Relaxed point defects in InAlO3 (P63/mmc)

Each is one defect in a periodic cell, named by the atoms that it adds and removes. Nearby atoms may have rearranged, and its site needn't be the most stable one. Unless it was free, the lattice is the bulk crystal's, which may come from another functional.

One interstitial Li atom (Al18In18LiO54, charge +1), loosely relaxed in r2SCAN:
91
Lattice="9.7531 0 0 4.8765 8.4464 0 0 0 11.8731" pbc="T T T"
In 6.505 0 0.012
In 4.881 2.818 0.012
In 8.127 2.817 0.013
In 3.252 5.633 0.01
In 6.503 5.628 0.015
In 9.756 5.632 0.01
O 3.197 1.844 1.077
O 9.809 1.843 1.08
O 6.503 1.876 1.093
O 4.876 4.693 1.094
O 8.13 4.693 1.093
O 11.379 4.662 1.079
O 9.726 7.524 1.078
O 13.031 7.522 1.08
O 6.502 7.574 1.079
Li 1.636 0.943 1.622
O 4.882 2.818 2.946
O 8.12 2.817 2.945
O 6.501 5.622 2.944
O 9.754 5.631 2.945
O 13.001 5.63 2.946
Al 9.744 7.512 2.95
O 11.377 8.443 2.944
O 0.044 0.025 2.968
O 3.201 0.028 2.966
Al 3.305 1.908 3.028
Al 6.502 1.872 2.967
Al 9.7 1.906 3.025
O 1.626 2.758 2.965
Al 4.872 4.693 2.967
Al 8.131 4.694 2.967
Al 11.378 4.681 2.951
Al 6.5 7.446 3.025
Al 13.011 7.511 2.952
O 6.502 1.881 4.834
O 4.881 4.69 4.834
O 8.123 4.69 4.833
O 11.379 4.675 4.814
O 9.739 7.516 4.814
O 13.017 7.516 4.815
O 3.27 1.888 4.866
O 9.735 1.888 4.865
O 6.502 7.485 4.865
In 11.38 2.821 5.938
In 9.757 5.634 5.911
In 13.002 5.633 5.912
In 8.133 8.445 5.935
In 11.379 8.443 5.915
In 14.627 8.445 5.934
In 4.884 2.82 5.965
In 8.122 2.821 5.963
In 6.504 5.623 5.965
O 1.628 0.939 7.025
O 4.88 0.929 7.021
O 8.128 0.929 7.019
O 3.245 3.763 7.021
O 6.504 3.755 7.029
O 9.764 3.764 7.02
O 4.868 6.575 7.019
O 8.141 6.575 7.02
O 11.38 6.57 7
Al 1.628 0.941 8.881
Al 4.895 0.944 8.885
Al 8.117 0.944 8.885
O 4.882 2.819 8.879
O 8.131 2.819 8.878
O 11.382 2.826 8.927
Al 3.264 3.768 8.885
Al 6.506 3.757 8.911
Al 9.747 3.769 8.885
O 6.506 5.633 8.878
O 9.766 5.639 8.892
O 13.001 5.639 8.892
Al 4.875 6.558 8.885
Al 8.136 6.557 8.884
Al 11.383 6.572 8.889
O 8.138 8.446 8.929
O 11.383 8.44 8.89
O 14.627 8.446 8.926
O 1.627 0.941 10.761
O 4.913 0.965 10.764
O 8.098 0.965 10.764
O 3.291 3.771 10.764
O 6.505 3.756 10.781
O 9.717 3.771 10.764
O 4.886 6.531 10.765
O 8.123 6.529 10.763
O 11.382 6.572 10.787
In 11.379 2.87 11.72
In 8.176 8.42 11.716
In 14.584 8.421 11.722

One interstitial S atom (Al18In18O54S, charge -2), loosely relaxed in r2SCAN:
91
Lattice="9.7531 0 0 4.8765 8.4464 0 0 0 11.8731" pbc="T T T"
In 6.53 5.594 0
In 8.136 8.418 0.044
In 3.272 5.594 0.055
O 6.45 1.84 1.029
O 3.318 1.879 1.029
O 8.127 4.711 1.021
O 11.409 4.689 1.021
O 6.5 7.445 1.039
O 9.78 7.496 1.05
O 13.032 7.47 1.041
S 9.819 1.601 1.146
O 4.912 4.62 1.071
O 9.778 3.87 2.721
O 3.249 0.01 2.89
Al 11.331 4.601 2.946
O 3.247 5.555 2.918
Al 6.529 7.417 2.941
Al 13.01 7.416 2.943
O 11.403 8.441 2.924
Al 3.334 1.816 2.976
Al 6.453 1.81 2.988
O 7.885 2.723 3.03
O 4.895 2.763 3.008
Al 8.229 4.629 2.951
Al 4.896 4.655 2.955
O 6.534 5.56 2.956
Al 9.757 7.658 2.996
O 1.897 2.715 3.121
Al 9.744 2.26 3.213
O 9.689 5.981 3.206
O 4.892 8.12 3.162
O 4.876 4.684 4.832
O 11.428 4.664 4.841
O 12.891 7.427 4.848
O 6.666 7.453 4.848
O 3.317 1.774 4.924
O 6.516 1.807 4.922
O 9.744 1.87 4.915
O 8.113 4.602 4.858
O 9.763 7.732 4.923
In 9.762 5.681 5.654
In 4.898 8.349 5.665
In 1.672 2.793 5.9
In 4.903 2.786 5.881
In 6.54 5.592 5.889
In 8.134 2.793 6.02
In 3.245 5.595 5.951
In 11.401 8.433 6.044
In 8.15 8.432 6.098
O 1.544 0.899 6.999
O 8.241 0.861 7.009
O 3.293 3.713 7.015
O 6.479 3.743 7.027
O 9.804 3.766 6.985
O 8.189 6.475 7.003
O 11.34 6.501 7.007
O 4.91 6.57 6.964
O 4.918 0.994 7.098
Al 1.657 0.904 8.831
Al 8.137 0.898 8.842
O 8.143 2.789 8.815
Al 9.781 3.746 8.83
O 3.271 5.604 8.809
O 6.53 5.604 8.847
Al 4.9 6.5 8.806
O 8.151 8.4 8.784
O 11.4 8.398 8.83
Al 4.902 0.913 8.903
O 1.661 2.792 8.869
O 4.901 2.811 8.936
Al 3.281 3.734 8.859
Al 6.52 3.734 8.872
O 9.775 5.605 8.908
Al 8.165 6.526 8.864
Al 11.384 6.528 8.865
O 4.899 8.369 8.971
O 1.735 0.893 10.664
O 4.881 0.872 10.726
O 8.074 0.921 10.673
O 6.541 3.737 10.727
O 9.756 3.731 10.697
O 3.286 3.771 10.719
O 4.886 6.375 10.687
O 11.426 6.542 10.73
O 8.137 6.568 10.728
In 4.893 8.279 11.482
In 1.696 2.826 11.741
In 4.897 2.777 11.781
In 8.101 2.814 11.849
In 9.773 5.609 11.829
In 11.403 8.411 11.867

One interstitial S atom (Al18In18O54S), loosely relaxed in r2SCAN:
91
Lattice="9.7531 0 0 4.8765 8.4464 0 0 0 11.8731" pbc="T T T"
In 8.138 2.829 0.015
In 9.756 5.632 0.035
In 4.896 2.825 0.103
O 6.532 1.831 1.119
O 3.236 1.881 1.11
O 9.822 2.098 1.051
O 4.872 4.738 1.119
O 8.121 4.699 1.097
O 11.364 4.669 1.09
O 6.704 7.439 1.052
O 9.739 7.503 1.092
O 12.49 7.226 1.238
S 14.118 8.175 2.098
O 0.807 0.464 2.921
Al 9.807 2.08 2.946
Al 6.704 7.453 2.947
O 3.351 0.003 3.016
Al 3.248 1.873 2.977
Al 6.51 1.862 2.993
O 4.892 2.819 2.958
O 8.122 2.851 2.968
Al 4.873 4.695 2.993
Al 8.12 4.688 2.981
Al 11.342 4.665 2.976
O 6.527 5.609 2.996
O 9.749 5.625 2.954
Al 9.711 7.485 2.98
O 6.343 0.005 3.105
O 1.678 2.899 3.05
O 3.184 5.48 3.075
Al 12.564 7.242 3.134
O 9.698 1.894 4.833
O 6.501 7.463 4.836
O 3.264 1.869 4.852
O 6.511 1.891 4.868
O 4.878 4.687 4.871
O 8.146 4.691 4.866
O 11.322 4.733 4.898
O 9.734 7.436 4.898
O 12.974 7.476 4.872
In 0.007 0.003 5.904
In 11.37 2.82 5.881
In 6.502 5.621 5.931
In 8.127 8.434 5.926
In 6.479 0.005 5.951
In 4.88 2.813 5.961
In 8.121 2.815 5.965
In 3.247 5.609 5.991
In 9.736 5.62 6.046
O 1.622 0.948 7.007
O 4.875 0.937 7.034
O 8.144 0.911 7.036
O 3.24 3.734 7.034
O 9.759 3.706 7.049
O 4.882 6.595 7.038
O 6.508 3.766 7.05
O 8.081 6.577 7.051
O 11.402 6.593 7.054
O 9.753 5.631 8.834
O 3.273 0.01 8.891
O 6.51 0.016 8.927
Al 8.133 0.939 8.904
Al 1.666 0.961 8.863
Al 4.886 0.954 8.906
O 1.646 2.83 8.924
O 4.886 2.82 8.88
O 8.121 2.803 8.918
Al 6.5 3.75 8.925
Al 3.271 3.753 8.905
Al 9.756 3.755 8.904
O 3.27 5.628 8.899
O 6.489 5.629 8.948
Al 4.881 6.573 8.904
Al 8.131 6.573 8.905
Al 11.38 6.57 8.901
O 0.033 0.018 8.951
O 1.724 0.982 10.737
O 9.744 3.791 10.745
O 11.361 6.545 10.74
O 8.164 6.564 10.747
O 8.148 0.917 10.804
O 4.893 0.987 10.781
O 6.494 3.736 10.803
O 3.314 3.761 10.78
O 4.852 6.596 10.804
In 0.13 0.072 11.684
In 1.662 2.868 11.808
In 6.521 5.629 11.849
In 11.355 8.435 11.827
In 3.313 0.008 11.854
In 12.986 5.616 11.863

One interstitial S atom (Al18In18O54S, charge +2), loosely relaxed in r2SCAN:
91
Lattice="9.7531 0 0 4.8765 8.4464 0 0 0 11.8731" pbc="T T T"
In 9.741 5.667 0.023
In 1.64 2.824 0.102
In 4.903 2.828 0.128
In 6.516 5.631 0.076
O 13.024 7.443 0.753
O 6.586 1.793 1.102
O 3.24 1.851 1.12
O 9.726 1.885 1.126
O 8.148 4.664 1.101
O 4.794 4.764 1.091
O 6.514 7.528 1.12
O 9.679 7.522 1.056
O 11.508 5.211 1.26
Al 12.333 6.76 2.154
O 11.27 8.143 2.842
Al 6.566 1.811 2.946
O 4.935 2.781 2.908
O 11.381 2.878 2.876
O 6.506 5.613 2.938
Al 3.283 1.883 2.974
Al 9.77 2.027 3.006
O 8.13 2.876 3.038
Al 4.899 4.646 2.974
Al 8.101 4.689 2.995
O 9.705 5.595 3.006
Al 6.629 7.435 3.007
Al 9.652 7.436 2.993
O 0.364 0.161 3.071
Al 11.299 4.635 3.118
O 8.147 8.438 3.055
O 3.211 5.457 3.191
S 13.433 8.309 3.377
O 6.501 1.746 4.791
O 3.244 1.944 4.819
O 4.958 4.653 4.844
O 9.822 1.905 4.882
O 8.118 4.735 4.877
O 11.307 4.673 4.928
O 6.49 7.462 4.897
O 9.807 7.479 4.885
O 13.234 7.731 4.859
In 3.28 0.007 5.827
In 8.14 2.82 5.838
In 3.295 5.595 5.8
In 4.901 2.804 5.942
In 6.528 5.617 6.031
In 6.48 0.03 6.068
In 1.648 2.842 6.052
In 9.74 5.638 6.051
In 0.122 0.067 6.222
O 4.838 0.956 7.038
O 8.133 0.997 7.045
O 6.542 3.686 7.02
O 3.296 3.808 7.029
O 4.822 6.546 7.015
O 8.14 6.645 7.049
O 11.513 6.579 6.993
O 1.78 0.973 7.071
O 9.724 3.731 7.055
O 0.052 0.03 8.811
O 6.529 5.612 8.816
O 9.778 5.643 8.828
O 6.508 0.034 8.877
Al 1.684 0.97 8.936
Al 4.871 0.975 8.906
Al 8.152 0.988 8.899
O 1.648 2.84 8.873
O 4.891 2.838 8.887
Al 3.276 3.733 8.888
Al 6.518 3.753 8.911
Al 9.782 3.774 8.918
Al 4.936 6.571 8.866
Al 8.143 6.579 8.907
Al 11.386 6.59 8.857
O 3.279 0.01 8.993
O 8.159 2.86 8.997
O 3.286 5.626 9.019
O 8.178 0.949 10.74
O 5.026 6.623 10.705
O 11.304 6.589 10.697
O 1.627 0.997 10.786
O 4.872 1.02 10.778
O 3.236 3.658 10.802
O 6.469 3.77 10.812
O 9.862 3.798 10.837
O 8.114 6.524 10.764
In 3.313 5.623 11.44
In 6.468 0.032 11.705
In 0.056 0.028 11.825
In 8.144 2.833 11.807
In 8.123 8.438 11.789

One interstitial S atom (Al18In18O54S, charge +4), loosely relaxed in r2SCAN:
91
Lattice="9.7531 0 0 4.8765 8.4464 0 0 0 11.8731" pbc="T T T"
In 9.768 5.639 0.101
In 12.994 5.639 0.105
In 11.381 8.434 0.102
O 2.869 1.656 0.97
O 10.131 1.654 0.962
O 11.379 4.542 1.041
O 9.624 7.583 1.041
O 13.135 7.584 1.04
O 6.499 7.946 0.962
O 6.504 1.918 1.1
O 4.916 4.674 1.101
O 8.093 4.674 1.1
S 1.621 0.935 1.584
O 4.778 2.758 2.886
O 8.224 2.759 2.887
O 9.773 5.642 2.881
O 12.982 5.642 2.878
O 6.502 5.742 2.891
O 11.377 8.421 2.88
Al 6.502 1.851 2.961
Al 4.855 4.705 2.961
Al 8.149 4.705 2.962
Al 11.378 4.688 2.951
Al 9.749 7.509 2.951
Al 13.007 7.509 2.951
O 0.009 0.005 3.071
O 3.24 0.002 3.07
O 1.622 2.804 3.07
Al 3.261 1.882 3.279
Al 9.741 1.884 3.285
Al 6.502 7.494 3.285
O 6.503 1.895 4.797
O 4.892 4.683 4.797
O 8.113 4.682 4.799
O 11.38 4.685 4.817
O 9.746 7.513 4.818
O 13.011 7.511 4.817
O 3.244 1.872 5.018
O 9.759 1.873 5.022
O 6.502 7.516 5.022
In 9.769 5.641 5.891
In 12.99 5.64 5.893
In 11.379 8.43 5.891
In 4.9 2.829 5.983
In 8.107 2.829 5.989
In 11.381 2.863 6.042
In 6.504 5.605 5.985
In 8.169 8.425 6.044
In 14.591 8.424 6.045
O 4.919 0.934 7.032
O 8.089 0.932 7.031
O 3.268 3.792 7.031
O 6.503 3.755 7.019
O 9.744 3.794 7.032
O 4.853 6.54 7.031
O 8.156 6.541 7.032
O 11.38 6.571 7.011
O 1.629 0.941 7.085
Al 1.631 0.942 8.85
Al 4.951 0.966 8.861
Al 8.06 0.966 8.86
O 4.895 2.826 8.859
O 8.119 2.826 8.853
Al 3.312 3.804 8.861
Al 6.506 3.756 8.884
Al 9.7 3.805 8.862
O 6.507 5.618 8.857
O 9.774 5.643 8.927
O 12.99 5.643 8.925
Al 4.867 6.497 8.86
Al 8.144 6.499 8.861
Al 11.381 6.571 8.897
O 11.382 8.429 8.927
O 11.384 2.885 8.985
O 8.19 8.417 8.984
O 14.576 8.416 8.982
O 1.629 0.94 10.66
O 6.506 3.754 10.742
O 4.981 1.047 10.767
O 8.028 1.049 10.764
O 3.397 3.792 10.768
O 9.613 3.79 10.766
O 4.921 6.428 10.764
O 8.09 6.43 10.765
O 11.383 6.571 10.846
In 11.382 2.964 11.359
In 8.258 8.375 11.36
In 14.503 8.373 11.353
In 4.937 2.851 11.855
In 8.073 2.85 11.857
In 6.505 5.565 11.851

One interstitial S atom (Al18In18O54S, charge -1, atomic moments summing to 0.9 μB), loosely relaxed in r2SCAN:
91
Lattice="9.7531 0 0 4.8765 8.4464 0 0 0 11.8731" pbc="T T T"
In 6.527 5.575 0.006
In 8.157 8.399 0.035
In 11.419 8.395 0.009
O 6.475 1.834 1.04
O 3.323 1.867 1.025
O 8.122 4.662 1.024
O 11.442 4.676 1.034
O 6.523 7.438 1.045
O 13.059 7.451 1.038
O 4.892 4.597 1.055
O 9.811 7.44 1.089
S 9.807 1.663 1.219
O 3.247 0.05 2.886
O 9.824 4.275 2.895
Al 11.562 4.538 2.923
O 6.448 5.541 2.934
O 3.292 5.563 2.913
Al 6.547 7.402 2.943
Al 13.045 7.427 2.938
O 11.416 8.423 2.901
Al 3.324 1.831 2.96
Al 6.492 1.817 2.973
O 4.902 2.756 2.996
O 7.924 2.805 3.01
Al 4.891 4.635 2.951
Al 8.034 4.635 2.957
Al 9.745 7.686 2.964
O 1.871 2.768 3.052
Al 9.746 2.525 3.226
O 4.919 8.068 3.174
O 9.047 6.108 3.261
O 4.867 4.665 4.835
O 11.437 4.711 4.818
O 6.697 7.415 4.837
O 12.899 7.43 4.836
O 3.283 1.805 4.887
O 6.531 1.791 4.881
O 9.771 1.936 4.872
O 8.056 4.55 4.912
O 9.816 7.661 4.87
In 4.923 8.367 5.592
In 9.734 5.631 5.725
In 4.906 2.77 5.857
In 6.523 5.582 5.944
In 1.676 2.799 5.969
In 3.257 5.607 5.963
In 8.168 8.42 6.03
In 11.414 8.414 6.034
In 8.124 2.765 6.053
O 8.258 0.847 6.991
O 1.565 0.877 6.975
O 3.307 3.712 7.015
O 6.458 3.703 7.041
O 9.804 3.767 6.998
O 8.198 6.493 7.009
O 11.337 6.491 7.011
O 4.91 6.59 6.957
O 4.911 0.961 7.063
Al 1.658 0.88 8.825
Al 8.161 0.876 8.839
O 8.153 2.772 8.827
Al 9.786 3.737 8.844
O 3.28 5.599 8.818
O 6.537 5.595 8.833
Al 4.91 6.507 8.807
O 8.157 8.395 8.811
O 11.412 8.397 8.825
Al 4.904 0.895 8.894
O 1.663 2.771 8.858
O 4.896 2.774 8.934
Al 3.289 3.72 8.857
Al 6.513 3.716 8.87
O 9.778 5.595 8.915
Al 8.169 6.523 8.873
Al 11.39 6.522 8.866
O 4.911 8.369 8.954
O 4.903 0.844 10.742
O 1.719 0.876 10.682
O 8.108 0.891 10.688
O 6.53 3.729 10.717
O 9.774 3.717 10.703
O 3.288 3.751 10.708
O 4.909 6.394 10.69
O 8.145 6.548 10.745
O 11.417 6.533 10.738
In 4.914 8.279 11.558
In 1.708 2.798 11.723
In 4.905 2.761 11.779
In 8.102 2.792 11.785
In 9.774 5.579 11.826
In 3.284 5.584 11.871

One interstitial S atom (Al18In18O54S, charge +1, atomic moments summing to 0.7 μB), loosely relaxed in r2SCAN:
91
Lattice="9.7531 0 0 4.8765 8.4464 0 0 0 11.8731" pbc="T T T"
In 3.299 0.003 0.027
In 8.144 2.824 0.027
In 6.521 5.613 0.012
In 9.753 5.62 0.007
In 4.899 2.815 0.071
O 6.535 1.818 1.118
O 3.261 1.882 1.125
O 9.811 2.073 1.109
O 4.858 4.722 1.122
O 8.131 4.699 1.108
O 11.371 4.684 1.098
O 6.58 7.473 1.055
O 9.745 7.486 1.092
O 12.533 7.21 1.228
S 13.907 8.342 1.909
O 0.565 0.338 2.928
O 3.31 0.009 2.98
Al 3.282 1.885 2.992
Al 6.514 1.866 2.999
Al 9.828 2.108 3.008
O 4.91 2.823 2.983
O 8.129 2.847 2.984
O 1.701 2.879 3.029
Al 4.882 4.69 2.997
Al 8.12 4.694 2.989
Al 11.358 4.663 2.983
O 6.516 5.632 2.969
O 9.756 5.623 2.972
Al 6.68 7.469 2.96
Al 9.687 7.484 2.986
O 6.32 0.004 3.082
O 3.203 5.518 3.072
Al 12.524 7.255 3.158
O 6.519 7.483 4.838
O 3.267 1.865 4.859
O 6.536 1.874 4.871
O 9.743 1.923 4.855
O 4.892 4.705 4.867
O 8.131 4.697 4.86
O 11.347 4.719 4.888
O 9.731 7.458 4.89
O 12.994 7.502 4.855
In 0.024 0.014 5.894
In 1.642 2.83 5.947
In 4.897 2.816 5.938
In 6.484 0.01 5.976
In 8.129 2.823 5.977
In 3.26 5.612 5.984
In 6.51 5.628 5.958
In 9.741 5.623 6.005
In 8.138 8.439 5.961
O 1.621 0.939 7.018
O 8.169 0.906 7.041
O 4.886 0.951 7.039
O 3.275 3.744 7.035
O 9.758 3.736 7.049
O 6.51 3.758 7.048
O 4.881 6.612 7.037
O 11.402 6.585 7.045
O 8.106 6.569 7.052
O 3.28 0.002 8.879
O 6.515 0.012 8.928
Al 8.132 0.945 8.897
Al 1.693 0.971 8.86
Al 4.887 0.954 8.907
O 1.65 2.833 8.888
O 4.897 2.818 8.903
O 8.132 2.802 8.919
Al 3.279 3.745 8.904
Al 6.509 3.745 8.924
Al 9.765 3.755 8.908
O 3.269 5.622 8.906
O 6.502 5.621 8.927
O 9.759 5.631 8.881
Al 4.891 6.544 8.889
Al 8.136 6.569 8.912
Al 11.384 6.564 8.897
O 0.051 0.012 9.008
O 1.773 1.017 10.736
O 8.135 0.92 10.805
O 4.872 0.971 10.781
O 3.297 3.73 10.777
O 6.509 3.736 10.811
O 9.766 3.756 10.765
O 4.861 6.533 10.786
O 8.137 6.576 10.771
O 11.375 6.552 10.751
In 0.16 0.037 11.498
In 3.237 5.575 11.815
In 11.33 8.439 11.79
In 1.668 2.855 11.867

One interstitial S atom (Al18In18O54S, charge +3, atomic moments summing to 0.8 μB), loosely relaxed in r2SCAN:
91
Lattice="9.7531 0 0 4.8765 8.4464 0 0 0 11.8731" pbc="T T T"
In 1.651 2.833 0.082
In 4.907 2.834 0.103
In 6.521 5.643 0.073
O 13.036 7.441 0.81
O 6.572 1.79 1.137
O 3.256 1.868 1.13
O 9.746 1.89 1.138
O 8.157 4.69 1.105
O 4.803 4.771 1.075
O 6.511 7.544 1.14
O 9.756 7.494 1.083
O 11.472 5.105 1.193
Al 12.129 6.634 2.003
Al 6.544 1.974 2.945
O 4.92 2.841 2.929
O 11.4 2.861 2.909
O 11.339 7.987 2.89
Al 3.295 1.884 2.981
Al 9.783 2.062 2.985
O 8.145 2.902 3.017
Al 4.868 4.706 2.957
Al 8.114 4.716 2.988
O 6.507 5.622 2.952
O 9.744 5.579 3.033
Al 6.623 7.439 3.014
Al 9.658 7.416 3.039
O 8.157 8.431 3.035
O 0.235 0.081 3.051
O 12.935 5.522 3.122
Al 11.32 4.607 3.166
S 13.342 8.372 3.415
O 6.515 1.735 4.759
O 3.255 1.928 4.825
O 4.913 4.695 4.834
O 13.233 7.712 4.788
O 9.807 1.879 4.85
O 8.123 4.733 4.869
O 6.484 7.494 4.887
O 9.794 7.486 4.904
O 11.341 4.667 4.957
In 3.276 0.011 5.868
In 4.902 2.814 5.918
In 8.142 2.824 5.856
In 3.29 5.57 5.896
In 6.525 5.622 6
In 6.454 0.034 6.089
In 1.652 2.824 6.052
In 9.736 5.63 6.051
In 0.131 0.063 6.224
O 4.84 0.979 7.04
O 8.133 0.971 7.017
O 6.531 3.693 7
O 9.732 3.724 7.046
O 3.303 3.775 7.042
O 4.831 6.555 7.01
O 8.133 6.63 7.044
O 11.505 6.581 6.996
O 1.773 0.975 7.08
O 0.051 0.035 8.817
O 6.532 5.612 8.827
O 9.781 5.641 8.845
O 6.515 0.038 8.879
Al 4.872 0.979 8.911
Al 8.157 0.984 8.899
O 1.649 2.836 8.883
O 4.905 2.837 8.905
Al 3.284 3.722 8.892
Al 6.523 3.752 8.908
Al 9.781 3.764 8.914
Al 4.947 6.578 8.868
Al 8.142 6.586 8.906
Al 11.392 6.59 8.863
O 3.285 0.014 8.968
Al 1.691 0.97 8.954
O 8.155 2.846 8.96
O 3.297 5.626 8.998
O 5.035 6.641 10.708
O 11.337 6.595 10.703
O 1.65 0.991 10.802
O 4.867 1.011 10.789
O 8.189 0.96 10.754
O 3.247 3.653 10.79
O 6.492 3.768 10.82
O 9.843 3.776 10.826
O 8.112 6.56 10.772
In 3.345 5.619 11.415
In 6.488 0.051 11.688
In 0.066 0.035 11.828
In 3.266 0.001 11.847
In 8.148 2.836 11.832
In 9.734 5.66 11.832

One interstitial Cu atom (Al18CuIn18O54, charge +1), loosely relaxed in r2SCAN:
91
Lattice="9.7531 0 0 4.8765 8.4464 0 0 0 11.8731" pbc="T T T"
In 6.504 0.015 0.025
In 9.752 5.642 0.019
In 13.008 5.641 0.005
O 3.3 1.91 1.09
O 6.505 1.9 1.089
O 9.695 1.929 1.088
O 4.88 4.7 1.087
O 8.122 4.695 1.086
O 11.383 4.677 1.069
O 6.518 7.449 1.092
O 9.722 7.537 1.069
O 13.042 7.534 1.065
Cu 1.603 0.933 1.514
O 6.505 0.004 2.924
O 9.755 5.643 2.93
O 13.001 5.643 2.938
Al 13.007 7.518 2.949
O 0.011 0.016 2.986
O 3.245 0.011 2.997
Al 3.307 1.919 3.029
Al 6.501 1.886 2.965
Al 9.694 1.928 3.035
O 4.892 2.835 2.974
O 8.107 2.836 2.987
O 11.376 2.817 2.98
Al 4.875 4.702 2.966
Al 8.129 4.702 2.966
Al 11.378 4.704 2.953
O 6.502 5.613 2.978
Al 6.507 7.443 3.034
Al 9.757 7.517 2.951
O 6.499 1.875 4.837
O 4.872 4.705 4.839
O 8.137 4.712 4.839
O 11.376 4.7 4.82
O 9.762 7.516 4.82
O 13.004 7.524 4.818
O 3.259 1.899 4.862
O 9.746 1.895 4.865
O 6.5 7.499 4.864
In 3.26 0.006 5.912
In 6.505 0.006 5.929
In 9.748 0.008 5.923
In 4.883 2.83 5.944
In 8.123 2.831 5.934
In 11.38 2.836 5.938
In 6.504 5.634 5.95
In 9.76 5.645 5.925
In 13.001 5.646 5.909
O 1.631 0.945 7.015
O 4.871 0.943 7.012
O 8.135 0.948 7.013
O 3.247 3.774 7.014
O 6.506 3.763 7.016
O 9.758 3.768 7.015
O 4.87 6.588 7.013
O 8.136 6.593 7.013
O 11.386 6.579 7.008
O 3.26 0.012 8.929
O 6.505 0.009 8.874
O 9.752 0.013 8.923
Al 1.63 0.954 8.859
Al 4.894 0.957 8.872
Al 8.114 0.958 8.869
O 4.881 2.832 8.87
O 8.129 2.833 8.879
O 11.382 2.835 8.911
Al 3.263 3.781 8.872
Al 6.504 3.767 8.882
Al 9.746 3.782 8.871
O 6.506 5.643 8.868
O 9.765 5.652 8.878
O 13 5.65 8.889
Al 4.875 6.568 8.868
Al 8.137 6.569 8.87
Al 11.382 6.586 8.891
O 4.922 0.976 10.75
O 8.087 0.973 10.746
O 3.29 3.782 10.749
O 9.722 3.791 10.746
O 4.885 6.537 10.746
O 8.129 6.533 10.746
O 1.627 0.957 10.752
O 6.499 3.767 10.75
O 11.379 6.587 10.786
In 11.38 2.905 11.705
In 8.195 8.421 11.683
In 14.564 8.423 11.678
In 8.107 2.841 11.839
In 4.897 2.839 11.855
In 6.504 5.615 11.852

One interstitial Cu atom (Al18CuIn18O54, charge +3, atomic moments summing to 1.9 μB), loosely relaxed in r2SCAN:
91
Lattice="9.7531 0 0 4.8765 8.4464 0 0 0 11.8731" pbc="T T T"
In 6.503 0.003 0.025
In 4.902 2.831 0.003
In 3.253 5.632 0.036
In 9.754 5.632 0.041
O 3.183 1.841 1.109
O 6.502 1.885 1.104
O 9.805 1.854 1.104
O 11.379 4.62 1.084
O 4.886 4.689 1.106
O 8.117 4.689 1.106
O 9.693 7.547 1.082
O 13.068 7.548 1.082
O 6.505 7.564 1.108
Cu 1.615 0.932 1.771
Al 11.378 4.705 2.94
O 9.758 5.635 2.929
O 12.996 5.636 2.928
Al 9.764 7.503 2.939
Al 12.991 7.502 2.936
O 11.378 8.438 2.934
O 3.163 0.048 2.99
O 0.103 0.062 2.979
Al 6.5 1.871 2.98
O 1.622 2.715 2.993
O 4.893 2.824 2.954
O 8.104 2.828 2.959
Al 4.869 4.694 2.979
Al 8.131 4.695 2.979
O 6.501 5.605 2.963
Al 3.359 1.939 3.131
Al 9.641 1.95 3.134
Al 6.509 7.376 3.132
O 6.501 1.88 4.84
O 11.379 4.647 4.791
O 4.876 4.689 4.839
O 8.129 4.692 4.84
O 9.711 7.532 4.793
O 13.055 7.535 4.786
O 3.268 1.888 4.918
O 9.732 1.889 4.92
O 6.501 7.486 4.919
In 9.757 5.634 5.908
In 13.004 5.633 5.906
In 11.381 8.444 5.904
In 4.891 2.824 6.002
In 8.113 2.826 6.002
In 11.379 2.829 5.999
In 6.503 5.613 5.996
In 8.138 8.441 6.002
In 14.622 8.443 6.003
O 4.892 0.921 7.035
O 8.115 0.921 7.034
O 3.243 3.776 7.036
O 6.503 3.757 7.04
O 9.764 3.776 7.036
O 4.857 6.567 7.034
O 8.15 6.567 7.036
O 11.383 6.57 6.984
O 1.628 0.942 7.06
Al 1.628 0.939 8.896
Al 4.905 0.947 8.89
Al 8.102 0.948 8.889
O 4.881 2.819 8.881
O 8.127 2.82 8.881
Al 3.273 3.776 8.891
Al 6.503 3.756 8.907
Al 9.734 3.776 8.89
O 6.505 5.632 8.886
O 9.772 5.645 8.909
O 12.991 5.644 8.912
Al 4.872 6.544 8.89
Al 8.136 6.546 8.891
Al 11.382 6.574 8.901
O 11.381 8.43 8.915
O 11.38 2.829 8.971
O 8.139 8.442 8.967
O 14.622 8.443 8.965
O 1.626 0.937 10.79
O 4.926 0.99 10.775
O 8.078 0.991 10.773
O 3.32 3.776 10.776
O 6.501 3.752 10.775
O 9.685 3.78 10.774
O 4.892 6.502 10.774
O 8.117 6.501 10.775
O 11.38 6.569 10.822
In 11.377 2.904 11.623
In 8.204 8.403 11.627
In 14.552 8.404 11.622
In 8.1 2.834 11.871
In 6.503 5.6 11.867
